Relaxed surfaces of In2BiAl3Sb4 (R3m)

Miller indices refer to the conventional cell with roughly a = 4.4 Å, c = 54.2 Å. A slab's termination, or an adsorbate's site, needn't be the most stable one. Unless it was free, the lattice is the bulk crystal's, which may come from another functional.

A (11-20) slab (15 Al, 5 Bi, 10 In and 20 Sb atoms), relaxed in r2SCAN+rVV10:
50
Lattice="7.7608 0 0 2.5869 18.3179 0 0 0 23.4214" pbc="T T F"
Sb 7.884 13.437 6.794
Sb 5.283 17.342 6.763
Bi 7.822 2.983 6.921
Sb 5.201 6.512 7.148
Sb 2.632 9.992 7.131
In 0.299 0.186 7.639
In 5.485 14.655 7.584
Al 5.449 3.973 7.835
Al 8.045 11.015 7.835
Al 2.87 7.5 7.938
In 8.923 14.334 9.29
In 6.297 18.138 9.298
Al 1.098 3.655 9.395
Al 3.779 10.73 9.446
Sb 3.805 13.399 9.424
Sb 8.933 17.165 9.392
Bi 3.698 2.731 9.481
Al 6.342 7.217 9.474
Sb 6.354 9.899 9.546
Sb 1.139 6.333 9.558
Bi 7.635 2.751 11.711
Al 5.032 3.667 11.711
Sb 5.074 6.366 11.711
Al 2.499 7.231 11.711
Sb 2.522 9.928 11.711
Al 7.697 10.772 11.711
Sb 7.722 13.442 11.711
In 5.082 14.416 11.711
Sb 5.096 17.235 11.711
In 10.195 18.15 11.711
Bi 3.698 2.731 13.94
Sb 1.139 6.333 13.864
Al 6.342 7.217 13.947
Sb 6.354 9.899 13.876
Al 1.098 3.655 14.026
Al 3.779 10.73 13.976
Sb 3.805 13.399 13.997
Sb 8.933 17.165 14.029
In 8.923 14.334 14.131
In 6.297 18.138 14.123
Al 2.87 7.5 15.483
Al 5.449 3.973 15.586
Al 8.045 11.015 15.586
In 0.299 0.186 15.782
In 5.485 14.655 15.838
Sb 5.201 6.512 16.274
Sb 2.632 9.992 16.291
Bi 7.822 2.983 16.5
Sb 7.884 13.437 16.627
Sb 5.283 17.342 16.659

A (0 1 -1 20) slab (15 Al, 5 Bi, 10 In and 20 Sb atoms), relaxed in r2SCAN+rVV10 with the first 10 atoms held:
50
Lattice="4.4807 0 0 0 31.6981 0 0 0 23.7703" pbc="T T F"
Sb 0 1.433 11.715
In 2.24 3.081 11.803
Al 2.24 28.429 11.789
Sb 0 7.87 11.852
In 2.24 9.516 11.938
Al 2.24 22.184 11.922
Sb 0 26.896 11.861
Al 2.24 15.935 12.05
Sb 0 20.647 11.989
Bi 0 14.354 12.055
Sb 0 7.743 6.892
Sb 0 14.139 6.97
Bi 0 20.425 7.245
Sb 0 1.271 7.254
Sb 0 26.644 7.361
In 2.24 9.135 7.784
In 2.24 15.531 7.867
Al 2.24 2.53 7.989
Al 2.24 21.745 8.082
Al 2.24 27.903 8.084
In 0 6.399 9.394
Sb 2.24 4.698 9.476
In 0 12.878 9.519
Al 0 31.564 9.531
Sb 2.24 30.046 9.631
Sb 2.24 11.187 9.663
Al 0 19.194 9.727
Al 0 25.302 9.687
Sb 2.24 23.782 9.76
Bi 2.24 17.593 9.855
Sb 2.24 23.849 14.017
Sb 2.24 29.937 13.974
Sb 2.24 4.66 14.134
Al 0 25.363 14.113
In 0 31.628 14.127
In 0 6.36 14.249
Sb 2.24 17.626 14.168
Al 0 19.145 14.234
Bi 2.24 11.234 14.302
Al 0 12.833 14.367
Al 2.24 21.812 15.696
Al 2.24 15.549 15.789
In 2.24 27.841 15.805
In 2.24 2.515 15.915
Al 2.24 9.09 15.958
Sb 0 20.591 16.493
Sb 0 14.326 16.586
Sb 0 26.4 16.593
Sb 0 1.085 16.728
Bi 0 7.768 16.804

A (11-23) slab (15 Al, 5 Bi, 10 In and 20 Sb atoms), relaxed in r2SCAN+rVV10 with the first 18 atoms held:
50
Lattice="7.7608 0 0 -1.2935 18.4544 0 0 0 25.2279" pbc="T T F"
Sb 3.88 13.069 10.737
In 1.293 14.085 10.862
Sb 1.293 16.873 11.203
In 6.467 17.886 11.327
Bi 0 2.302 11.678
Al 5.174 3.204 11.788
Sb 5.174 5.858 12.112
Al 2.587 6.685 12.214
Sb 2.587 9.339 12.538
Al 0 10.16 12.639
Sb 0 12.797 12.961
In 5.174 13.813 13.085
Sb 5.174 16.601 13.426
In 2.587 17.614 13.55
Bi 3.88 2.03 13.901
Al 1.293 2.932 14.012
Sb 1.293 5.586 14.336
Al 6.467 6.413 14.437
Bi -0.103 2.324 7.226
Sb 5.319 6.51 7.603
Al 5.679 3.909 7.996
Sb 2.725 9.955 8.027
Sb 0.288 13.49 8.257
Al 2.993 7.38 8.53
Sb 5.573 17.478 8.612
Al 0.42 10.944 8.894
In 5.626 14.643 9.133
Al 1.065 3.393 9.394
Bi 3.745 2.644 9.466
In 3.084 18.291 9.523
Sb 1.228 6.028 9.972
Al 6.448 6.954 9.981
Sb 6.433 9.604 10.385
Al 3.85 10.423 10.406
Sb 6.441 9.09 14.715
Al 3.844 9.881 14.884
Sb 3.879 12.551 15.243
In 1.193 13.406 15.427
Sb 1.037 16.288 15.558
Al 5.626 3.05 15.716
In 6.222 17.634 15.869
Al 3.037 6.546 16.045
Bi 0.246 1.971 16.448
Al 0.414 9.956 16.52
Sb 5.358 5.476 16.7
Sb 2.762 8.914 17.145
In 5.669 13.468 17.162
In 3.078 16.233 17.335
Sb 0.289 12.236 17.871
Sb 5.571 16.084 18.308
